Relaxed point defects in V4HfO6 (Pnma)

Each is one defect in a periodic cell, named by the atoms that it adds and removes. Nearby atoms may have rearranged, and its site needn't be the most stable one. Unless it was free, the lattice is the bulk crystal's, which may come from another functional.

One V vacancy (Hf8O48V31, net moment 1 μB), relaxed in r2SCAN+U:
87
Lattice="0 -8.9482 -5.2989 0 8.9482 -5.2989 10.1959 0 15.8966" pbc="T T T"
O 0.138 0.734 -9.378
V 1.208 0.651 -7.519
O 0.131 2.219 -6.51
O 2.523 0.674 -5.821
V 1.305 -3.649 -4.871
V 1.306 -0.861 -4.917
Hf 1.459 2.217 -4.854
V 1.227 5.289 -4.855
O 0.128 -5.227 -4.091
O 0.159 0.688 -4.086
O 0.198 3.662 -4.082
O 2.637 -3.77 -3.132
O 2.626 -0.732 -3.145
O 2.556 5.151 -3.104
O 2.377 2.255 -3.007
V 3.809 0.831 -2.261
V 1.187 -5.135 -2.217
Hf 3.692 -2.255 -2.177
V 1.182 0.622 -2.232
V 3.8 3.626 -2.246
V 1.053 3.837 -2.215
O 4.965 -0.72 -1.418
O 0.115 2.251 -1.224
O 2.493 -5.186 -0.498
O 2.466 0.681 -0.485
O 2.48 3.759 -0.512
O 2.638 -2.222 -0.374
O 2.714 6.681 -0.378
V 3.886 -3.821 0.45
V 1.244 -0.824 0.415
V 3.916 -0.667 0.438
Hf 1.471 2.256 0.462
V 3.963 5.123 0.455
O 5.22 -5.206 1.422
O 4.986 -2.26 1.438
O 5.254 0.705 1.393
O 5.291 3.766 1.44
O 5.026 6.697 1.467
O 2.596 -0.738 2.141
V 6.401 -3.658 2.231
V 6.409 -0.852 2.227
Hf 6.579 2.249 2.197
O 2.44 2.231 2.254
O 7.806 -2.254 3.03
V 3.835 0.803 3.027
Hf 3.671 -2.257 3.107
O 7.604 0.689 3.136
V 3.839 3.638 3.053
O 5.213 -6.742 3.833
O 5.205 2.201 3.843
O 4.97 -3.766 3.868
O 4.984 -0.748 3.874
O 4.981 5.196 3.912
V 6.312 -8.319 4.843
V 6.286 -5.161 4.845
Hf 8.715 -2.332 4.895
V 6.293 0.655 4.853
V 8.918 0.806 4.865
V 6.273 3.79 4.87
O 7.527 -6.75 5.676
O 7.621 -3.789 5.701
V 3.937 -0.678 5.731
O 7.56 2.248 5.663
O 7.764 5.125 5.74
O 7.735 -0.71 5.793
O 5.225 0.737 6.696
V 6.546 -3.628 7.544
V 6.396 -0.807 7.538
V 9.089 -0.699 7.454
Hf 6.558 2.232 7.482
V 9.031 5.124 7.503
O 7.802 -2.108 8.305
O 7.646 0.698 8.399
O 7.603 3.746 8.427
O 7.56 -5.243 8.517
O 10.098 -0.748 9.313
O 10.115 -3.785 9.422
O 10.066 5.177 9.37
Hf 8.793 -2.286 10.045
V 8.944 -5.316 10.094
V 8.935 0.8 10.186
V 8.93 3.631 10.253
O 7.739 -0.759 11.065
O 10.117 6.801 11.74
O 10.099 -2.248 11.779
V 9.038 -0.694 12.801
O 10.079 -0.733 14.67
